Relaxed structures: R-3m RbLuSe2(10-14) on P2/c YTaO4(001)

3 cells of RbLuSe2(10-14) on 4 of YTaO4(001), with [3-2-1-1] along [100]; the film is strained by +1.3% and −3.5% in the plane and +0.4% along its normal. The learned potential PET-MAD placed the film on the substrate, for up to three pairs of terminations. DFT then relaxed up to 6 Å on each side of the interface, with the rest of the substrate held and the rest of the film rigid, and the same atoms of each slab alone.

The interface (18 Lu, 112 O, 18 Rb, 36 Se, 28 Ta and 28 Y atoms), relaxed in r2SCAN+rVV10:
240
Lattice="-10.2164 0 0 -5.1082 -10.8633 0 0 0 50.4" pbc="T T F"
O -10.015 -8.145 7.315
O -4.907 -8.145 7.315
O -10.015 -2.713 7.315
O -4.907 -2.713 7.315
O -12.018 -10.545 7.486
O -6.91 -10.545 7.486
O -12.018 -5.113 7.486
O -6.91 -5.113 7.486
Ta -10.916 -9.356 8.363
Ta -5.808 -9.356 8.363
Y -8.386 -6.723 8.405
Y -3.278 -6.723 8.405
Ta -10.916 -3.924 8.363
Ta -5.808 -3.924 8.363
Y -8.386 -1.292 8.405
Y -3.278 -1.292 8.405
O -14.704 -10.489 9.114
O -9.596 -10.489 9.114
O -9.596 -5.057 9.114
O -4.487 -5.057 9.114
O -12.231 -8.393 9.454
O -7.123 -8.393 9.454
O -7.123 -2.961 9.454
O -2.015 -2.961 9.454
O -9.77 -7.871 9.925
O -4.662 -7.871 9.925
O -9.77 -2.44 9.925
O -4.662 -2.44 9.925
O -12.284 -5.83 10.179
O -7.175 -5.83 10.179
O -7.175 -0.398 10.179
O -2.067 -0.398 10.179
Y -13.68 -9.572 11.005
Y -8.571 -9.572 11.005
Ta -11.111 -7.044 11.016
Ta -6.002 -7.044 11.016
Y -8.571 -4.14 11.005
Y -3.463 -4.14 11.005
Ta -6.002 -1.612 11.016
Ta -0.894 -1.612 11.016
O -9.968 -5.82 11.823
O -4.86 -5.82 11.823
O -9.968 -0.388 11.823
O -4.86 -0.388 11.823
O -12.457 -7.83 12.23
O -7.348 -7.83 12.23
O -7.349 -2.399 12.23
O -2.24 -2.399 12.23
O -10.082 -8.444 12.441
O -4.973 -8.444 12.441
O -10.082 -3.012 12.441
O -4.973 -3.012 12.441
O -12.599 -10.419 12.858
O -7.491 -10.419 12.858
O -7.491 -4.988 12.858
O -2.383 -4.988 12.858
Ta -11.417 -9.206 13.65
Ta -6.309 -9.206 13.65
Y -8.863 -6.703 13.65
Y -3.755 -6.703 13.65
Ta -11.417 -3.774 13.65
Ta -6.309 -3.774 13.65
Y -8.863 -1.271 13.65
Y -3.755 -1.271 13.65
O -10.236 -10.419 14.443
O -5.127 -10.419 14.443
O -10.236 -4.988 14.443
O -5.127 -4.988 14.443
O -12.748 -8.485 14.925
O -7.64 -8.485 14.925
O -7.64 -3.053 14.925
O -2.532 -3.053 14.925
O -10.387 -7.81 15.005
O -5.279 -7.81 15.005
O -10.387 -2.379 15.005
O -5.279 -2.379 15.005
O -12.9 -5.876 15.487
O -7.791 -5.876 15.487
O -7.791 -0.444 15.487
O -2.683 -0.444 15.487
Y -14.272 -9.592 16.28
Y -9.164 -9.592 16.28
Ta -11.718 -7.089 16.28
Ta -6.61 -7.089 16.28
Y -9.164 -4.16 16.28
Y -4.056 -4.16 16.28
Ta -6.61 -1.658 16.28
Ta -1.502 -1.658 16.28
O -10.536 -5.876 17.072
O -5.428 -5.876 17.072
O -5.428 -0.444 17.072
O -0.32 -0.444 17.072
O -10.687 -8.485 17.634
O -5.579 -8.485 17.634
O -13.049 -7.81 17.555
O -7.941 -7.81 17.555
O -10.687 -3.053 17.634
O -5.579 -3.053 17.634
O -7.941 -2.379 17.555
O -2.833 -2.379 17.555
O -13.2 -10.419 18.116
O -8.092 -10.419 18.116
O -8.092 -4.988 18.116
O -2.984 -4.988 18.116
Ta -12.019 -9.206 18.909
Ta -6.91 -9.206 18.909
Y -9.465 -6.703 18.909
Y -4.356 -6.703 18.909
Ta -6.91 -3.774 18.909
Ta -1.802 -3.774 18.909
Y -9.465 -1.271 18.909
Y -4.356 -1.271 18.909
O -10.837 -10.419 19.701
O -5.729 -10.419 19.701
O -10.837 -4.988 19.701
O -5.729 -4.988 19.701
O -13.367 -8.454 20.119
O -8.231 -3.018 20.116
O -8.274 -8.481 20.152
O -5.91 -7.801 20.239
O -3.143 -3.027 20.157
O -10.994 -7.812 20.308
O -5.853 -2.364 20.313
O -10.986 -2.409 20.366
O -8.395 -5.844 20.727
O -8.32 -0.415 20.708
O -3.298 -5.843 20.752
O -3.254 -0.398 20.76
Y -4.631 -9.632 21.494
Ta -12.351 -7.078 21.526
Ta -7.279 -7.122 21.532
Y -9.776 -4.17 21.52
Ta -7.153 -1.598 21.548
Y -9.724 -9.545 21.623
Y -4.651 -4.146 21.557
Ta -2.156 -1.639 21.572
O -11.233 -5.805 22.353
O -6.182 -5.83 22.4
O -5.997 -0.376 22.448
O -0.95 -0.508 22.476
O -13.72 -7.92 22.624
O -8.528 -2.507 22.575
O -8.65 -7.759 22.7
O -6.179 -8.627 22.754
O -3.436 -2.41 22.752
O -11.301 -8.355 23.021
O -6.066 -2.945 22.985
O -11.278 -3.159 23.236
O -13.695 -10.619 23.366
O -8.596 -10.392 23.497
O -8.85 -4.975 23.483
O -3.725 -5.009 23.465
Ta -7.371 -3.92 24.044
Ta -12.715 -9.224 24.113
Y -10.062 -6.672 24.079
Y -9.857 -1.588 24.134
Y -5.112 -6.789 24.163
Ta -6.956 -9.639 24.289
Ta -2.459 -3.954 24.34
Y -4.794 -1.095 24.263
O -5.619 -10.659 25.023
O -13.841 -8.219 25.131
O -6.773 -8.018 25.129
O -11.926 -5.529 25.138
O -6.379 -5.063 25.059
O -8.094 -2.672 25.185
O -11.43 -10.045 25.256
O -3.637 -2.799 25.296
Se -8.151 -10.614 26.628
Se -11.073 -3.106 26.795
Se -9.509 -7.077 26.864
Lu -10.624 -9.63 27.274
Lu -11.949 -5.877 27.317
Lu -3.485 -2.396 27.424
Rb -9.213 -0.393 27.394
Rb -7.647 -4.29 27.488
Rb -6.041 -7.912 27.632
Se -4.315 -5.009 27.692
Se -6.077 -1.443 27.67
Se -12.948 -8.393 27.884
Se -10.09 -9.525 30.156
Se -11.738 -5.808 30.225
Se -3.266 -2.255 30.232
Rb -8.476 -6.684 30.438
Rb -10.121 -3.007 30.378
Rb -6.755 -10.299 30.451
Lu -4.168 -4.881 30.497
Lu -5.901 -1.252 30.486
Lu -12.656 -8.446 30.552
Se -6.797 -3.865 30.741
Se -8.505 -0.204 30.725
Se -5.106 -7.468 30.782
Se -12.615 -8.451 33.312
Se -4.102 -4.83 33.312
Se -5.804 -1.209 33.312
Rb -9.29 -9.227 33.553
Lu -5.032 -7.419 33.551
Rb -10.993 -5.606 33.553
Lu -6.735 -3.798 33.551
Rb -2.479 -1.985 33.553
Lu -8.437 -0.177 33.551
Se -5.964 -10.007 33.789
Se -7.667 -6.386 33.789
Se -9.37 -2.765 33.789
Se -4.947 -7.363 36.377
Se -6.65 -3.741 36.377
Se -8.353 -0.12 36.377
Lu -5.878 -9.952 36.615
Rb -11.839 -8.138 36.617
Lu -7.581 -6.331 36.615
Rb -3.325 -4.517 36.617
Lu -9.283 -2.709 36.615
Rb -5.028 -0.896 36.617
Se -8.513 -8.919 36.853
Se -10.215 -5.298 36.853
Se -1.702 -1.677 36.853
Se -5.797 -9.909 39.486
Se -7.5 -6.287 39.486
Se -9.202 -2.666 39.486
Rb -12.728 -10.719 39.728
Lu -8.391 -8.888 39.697
Rb -4.214 -7.098 39.728
Lu -10.094 -5.267 39.697
Rb -5.917 -3.476 39.728
Lu -1.58 -1.646 39.697
Se -11.057 -7.896 39.773
Se -2.543 -4.275 39.773
Se -4.246 -0.654 39.773
Se -8.453 -8.909 42.529
Lu -11.116 -7.913 42.469
Se -10.156 -5.288 42.529
Lu -2.602 -4.292 42.469
Se -1.642 -1.667 42.529
Lu -4.305 -0.671 42.469
Se -11.89 -10.468 43.003
Rb -5.092 -9.702 43.043
Se -3.376 -6.847 43.003
Rb -6.795 -6.08 43.043
Se -5.079 -3.226 43.003
Rb -8.497 -2.459 43.043

The strained slab of R-3m RbLuSe2(10-14) alone (18 Lu, 18 Rb and 36 Se atoms), relaxed in r2SCAN+rVV10:
72
Lattice="-10.2164 0 0 -5.1082 -10.8633 0 0 0 30.24" pbc="T T F"
Se -7.571 -10.566 7.232
Rb -5.833 -7.707 7.157
Se -9.273 -6.945 7.23
Rb -7.536 -4.085 7.181
Se -10.977 -3.324 7.229
Rb -9.237 -0.467 7.202
Se -12.683 -8.492 7.704
Se -4.17 -4.871 7.704
Se -5.872 -1.25 7.705
Lu -10.043 -9.497 7.769
Lu -11.745 -5.876 7.769
Lu -3.232 -2.255 7.769
Se -10.092 -9.509 10.449
Se -11.793 -5.888 10.449
Se -3.279 -2.266 10.449
Rb -6.708 -10.295 10.511
Lu -12.742 -8.509 10.54
Rb -8.405 -6.683 10.51
Lu -4.228 -4.889 10.54
Rb -10.109 -3.059 10.507
Lu -5.931 -1.268 10.541
Se -5.108 -7.483 10.742
Se -6.811 -3.862 10.743
Se -8.514 -0.241 10.744
Se -12.621 -8.473 13.367
Se -4.108 -4.851 13.367
Se -5.811 -1.23 13.367
Rb -9.296 -9.248 13.607
Lu -5.038 -7.441 13.606
Rb -10.999 -5.627 13.607
Lu -6.741 -3.82 13.606
Rb -2.485 -2.006 13.607
Lu -8.444 -0.198 13.606
Se -5.97 -10.029 13.844
Se -7.673 -6.408 13.844
Se -9.376 -2.787 13.844
Se -4.954 -7.384 16.431
Se -6.656 -3.763 16.431
Se -8.359 -0.142 16.431
Lu -5.884 -9.973 16.67
Rb -11.845 -8.16 16.672
Lu -7.587 -6.352 16.67
Rb -3.331 -4.539 16.672
Lu -9.289 -2.731 16.67
Rb -5.034 -0.918 16.672
Se -8.519 -8.94 16.908
Se -10.222 -5.319 16.908
Se -1.708 -1.698 16.908
Se -5.803 -9.93 19.54
Se -7.506 -6.309 19.54
Se -9.209 -2.688 19.54
Rb -12.734 -10.74 19.783
Lu -8.398 -8.91 19.752
Se -11.063 -7.918 19.827
Rb -4.221 -7.119 19.783
Lu -10.1 -5.289 19.752
Se -2.549 -4.296 19.827
Rb -5.923 -3.498 19.783
Lu -1.587 -1.667 19.752
Se -4.252 -0.675 19.827
Lu -11.122 -7.935 22.524
Lu -2.609 -4.314 22.524
Lu -4.311 -0.693 22.524
Se -8.459 -8.93 22.583
Se -10.162 -5.309 22.583
Se -1.648 -1.688 22.583
Se -11.896 -10.489 23.058
Rb -5.098 -9.723 23.098
Se -3.382 -6.868 23.058
Rb -6.801 -6.102 23.098
Se -5.085 -3.247 23.058
Rb -8.503 -2.481 23.098
